Relaxed crystal structures

SrCu3SbO5 (Pmmm), relaxed in r2SCAN:
{"group": "Pmmm", "cell": {"a": 3.878, "b": 5.874, "c": 6.134}, "sites": [["Sr", "1a", 0, 0, 0], ["Cu", "1g", 0, 0.5, 0.5], ["Cu", "2p", 0.5, 0.2555, 0.5], ["Sb", "1f", 0.5, 0.5, 0], ["O", "1e", 0, 0.5, 0], ["O", "4v", 0.5, 0.2418, 0.2094]]}

SrCu3SbO5 (C2/m), relaxed in r2SCAN:
{"group": "C2/m", "cell": {"a": 6.097, "b": 16.995, "c": 6.17, "beta": 112.92}, "sites": [["Sr", "4g", 0, 0.3061, 0], ["Sb", "4g", 0, 0.0931, 0], ["Cu", "2b", 0, 0.5, 0], ["Cu", "2c", 0, 0, 0.5], ["Cu", "4h", 0, 0.167, 0.5], ["Cu", "4h", 0, 0.4184, 0.5], ["O", "4i", 0.9509, 0, 0.1877], ["O", "8j", 0.3503, 0.0889, 0.1783], ["O", "8j", 0.942, 0.1777, 0.1915]]}

SrCu3SbO5 (P21), relaxed in r2SCAN:
{"group": "P2_1", "cell": {"a": 7.822, "b": 5.759, "c": 12.338, "beta": 93.14}, "sites": [["Sr", "2a", 0.0116, 0.4321, 0.1535], ["Sr", "2a", 0.512, 0.425, 0.1361], ["Sb", "2a", 0.2587, -0.0482, 0.1108], ["Sb", "2a", 0.7604, -0.0478, 0.1114], ["O", "2a", 0.2238, 0.2467, 0.0177], ["O", "2a", 0.7787, 0.2479, 0.0185], ["O", "2a", 0.2934, 0.1814, 0.226], ["O", "2a", 0.7557, 0.1887, 0.2242], ["O", "2a", 0.2798, 0.6757, 0.2015], ["O", "2a", 0.7488, 0.6816, 0.2054], ["O", "2a", 0.011, 0.9583, 0.1273], ["O", "2a", 0.5066, -0.0326, 0.0749], ["O", "2a", 0.1467, 0.1638, 0.5017], ["O", "2a", 0.6467, 0.1624, 0.5053], ["Cu", "2a", 0.2443, 0.1563, 0.3684], ["Cu", "2a", 0.7268, 0.1576, 0.3682], ["Cu", "2a", 0.7826, 0.6895, 0.3538], ["Cu", "2a", 0.3035, 0.686, 0.3489], ["Cu", "2a", -0.0004, 0.4138, 0.4973], ["Cu", "2a", 0.4993, 0.412, 0.4978]]}

SrCu3SbO5 (P-1), relaxed in r2SCAN:
{"group": "P-1", "cell": {"a": 7.717, "b": 5.967, "c": 12.885, "alpha": 82.93, "beta": 76.06, "gamma": 89.96}, "sites": [["Sr", "2i", 0.1847, 0.5503, 0.1598], ["Sr", "2i", 0.6878, 0.5869, 0.1484], ["Sb", "2i", 0.9535, 0.0488, 0.1196], ["Sb", "2i", 0.4496, 0.0485, 0.1198], ["O", "2i", 0.2062, 0.1353, 0.1078], ["O", "2i", 0.6983, 0.9949, 0.1284], ["O", "2i", 0.0161, 0.7824, 0.0283], ["O", "2i", 0.4614, 0.782, 0.0273], ["O", "2i", 0.8951, 0.3084, 0.2002], ["O", "2i", 0.437, 0.3063, 0.202], ["O", "2i", 0.9371, 0.7998, 0.2359], ["O", "2i", 0.3839, 0.7932, 0.2333], ["O", "2i", 0.8651, 0.2532, 0.4885], ["O", "2i", 0.3619, 0.2516, 0.4954], ["Cu", "2i", 0.8562, 0.2613, 0.3475], ["Cu", "2i", 0.3881, 0.2598, 0.3496], ["Cu", "2i", 0.8071, 0.7903, 0.3745], ["Cu", "2i", 0.2847, 0.7923, 0.3757], ["Cu", "1b", 0, 0, 0.5], ["Cu", "1g", 0, 0.5, 0.5], ["Cu", "1f", 0.5, 0, 0.5], ["Cu", "1h", 0.5, 0.5, 0.5]]}

SrCu3SbO5 (P2221), relaxed in r2SCAN:
{"group": "P222_1", "cell": {"a": 7.74, "b": 12.371, "c": 5.808}, "sites": [["Sr", "4e", 0.25, 0.1344, 0.2458], ["Cu", "4e", 0.0199, 0.3602, 0.9874], ["Cu", "4e", 0.2473, 0.4981, 0.2502], ["Cu", "4e", 0.4617, 0.3586, 0.5143], ["Sb", "2c", 0, 0.888, 0.25], ["Sb", "2d", 0.5, 0.8887, 0.25], ["O", "2a", 0.5411, 0, 0], ["O", "2a", 0.9598, 0, 0], ["O", "2b", 0.1019, 0.5, 0], ["O", "2b", 0.6063, 0.5, 0], ["O", "4e", 0.0209, 0.2148, 0.4981], ["O", "4e", 0.2498, 0.0913, 0.8151], ["O", "4e", 0.4877, 0.213, 0.4958]]}

SrCu3SbO5 (P1), relaxed in r2SCAN:
{"group": "P1", "cell": {"a": 7.497, "b": 7.448, "c": 21.952, "alpha": 88.18, "beta": 90.12, "gamma": 59.72}, "sites": [["Sr", "1a", 0, 0, 0], ["Sr", "1a", 0.6853, 0.6284, 0.1381], ["Sr", "1a", 0.1841, 0.1402, 0.1372], ["Sr", "1a", 0.6779, 0.1398, 0.1374], ["Sr", "1a", 0.2973, 0.3925, 0.8568], ["Sr", "1a", 0.8121, 0.8791, 0.8582], ["Sr", "1a", 0.3141, 0.878, 0.859], ["Sr", "1a", 0.3748, 0.2636, 0.287], ["Sb", "1a", 0.4966, 0.0075, -0.0011], ["Sb", "1a", 0.4978, 0.506, -0.0016], ["Sb", "1a", -0.0047, 0.5056, -0.0015], ["Sb", "1a", 0.181, 0.6383, 0.1412], ["Sb", "1a", 0.8151, 0.3615, 0.8558], ["Sb", "1a", 0.8725, 0.261, 0.2811], ["Sb", "1a", 0.8736, 0.7565, 0.281], ["Sb", "1a", 0.3676, 0.7572, 0.2819], ["O", "1a", 0.7815, 0.4361, 0.0287], ["O", "1a", 0.2112, 0.5763, 0.9718], ["O", "1a", 0.1928, 0.2065, 0.0142], ["O", "1a", 0.6006, 0.2071, 0.0142], ["O", "1a", 0.7998, 0.8062, 0.9865], ["O", "1a", 0.3941, 0.8062, 0.9863], ["O", "1a", 0.4319, 0.5365, 0.0875], ["O", "1a", 0.0319, 0.5357, 0.0875], ["O", "1a", 0.0421, 0.9158, 0.1057], ["O", "1a", 0.5218, 0.9582, 0.0867], ["O", "1a", 0.3362, 0.7468, 0.1929], ["O", "1a", 0.9167, 0.7445, 0.1923], ["O", "1a", 0.3192, 0.3635, 0.1801], ["O", "1a", 0.8549, 0.2949, 0.1937], ["O", "1a", 0.5607, 0.4828, 0.9104], ["O", "1a", 0.9543, 0.48, 0.911], ["O", "1a", 0.9518, 0.093, 0.8978], ["O", "1a", 0.47, 0.0607, 0.9124], ["O", "1a", 0.6599, 0.2516, 0.809], ["O", "1a", 0.0762, 0.2568, 0.8078], ["O", "1a", 0.6778, 0.6418, 0.8137], ["O", "1a", 0.1373, 0.7271, 0.8064], ["O", "1a", 0.1664, 0.667, 0.2978], ["O", "1a", 0.5782, 0.8431, 0.2636], ["O", "1a", 0.5737, 0.4611, 0.2909], ["O", "1a", 0.9696, 0.4599, 0.292], ["O", "1a", 0.1746, 0.059, 0.279], ["O", "1a", 0.7717, 0.0577, 0.2767], ["O", "1a", 0.8534, 0.7656, 0.3745], ["O", "1a", 0.4023, 0.7604, 0.375], ["O", "1a", 0.3521, 0.2674, 0.3977], ["O", "1a", 0.8708, 0.2339, 0.3741], ["O", "1a", 0.1435, 0.7311, 0.5189], ["O", "1a", 0.631, 0.7379, 0.5239], ["O", "1a", 0.6531, 0.2287, 0.5328], ["O", "1a", 0.1325, 0.2386, 0.5197], ["O", "1a", 0.3924, 0.7204, 0.6648], ["O", "1a", 0.8917, 0.7067, 0.6691], ["O", "1a", 0.3979, 0.2138, 0.6745], ["O", "1a", 0.8856, 0.2092, 0.6598], ["Cu", "1a", 0.2562, 0.7492, 0.4443], ["Cu", "1a", 0.7434, 0.738, 0.4487], ["Cu", "1a", 0.5087, 0.2491, 0.463], ["Cu", "1a", 0.0028, 0.2397, 0.4463], ["Cu", "1a", 0.3813, -0.0122, 0.5244], ["Cu", "1a", 0.8957, -0.0218, 0.5237], ["Cu", "1a", 0.6394, 0.4846, 0.5244], ["Cu", "1a", 0.1318, 0.4879, 0.5223], ["Cu", "1a", 0.2628, 0.7307, 0.5926], ["Cu", "1a", 0.7659, 0.7196, 0.5961], ["Cu", "1a", 0.5175, 0.2194, 0.6018], ["Cu", "1a", 0.0182, 0.2223, 0.5917], ["Cu", "1a", 0.3931, 0.9683, 0.6685], ["Cu", "1a", 0.8938, 0.9551, 0.664], ["Cu", "1a", 0.6413, 0.4689, 0.6602], ["Cu", "1a", 0.1456, 0.4611, 0.6687], ["Cu", "1a", 0.2462, 0.7194, 0.7333], ["Cu", "1a", 0.7741, 0.6578, 0.7376], ["Cu", "1a", 0.5516, 0.2448, 0.7355], ["Cu", "1a", 0.01, 0.2262, 0.7303], ["Cu", "1a", 0.3724, 0.0094, 0.4036], ["Cu", "1a", 0.6279, 0.4835, 0.4055], ["Cu", "1a", 0.8606, -0.0013, 0.4077], ["Cu", "1a", 0.1021, 0.5168, 0.4016]]}

SrCu3SbO5 (C2/c), relaxed in r2SCAN:
{"group": "C2/c", "cell": {"a": 24.783, "b": 9.15, "c": 5.322, "beta": 102.11}, "sites": [["Sr", "8f", 0.1394, 0.247, 0.3912], ["Cu", "8f", -0.0001, 0.2501, 0.5003], ["Cu", "8f", 0.0552, 0.011, 0.8029], ["Cu", "8f", 0.0556, 0.4898, 0.8051], ["Sb", "8f", 0.2494, 0.083, 0.0039], ["O", "8f", 0.0641, 0.1362, 0.0763], ["O", "8f", 0.0641, 0.3636, 0.5498], ["O", "8f", 0.2031, 0.059, 0.6503], ["O", "8f", 0.2042, 0.2522, 0.0754], ["O", "8f", 0.2054, 0.4381, 0.6406]]}
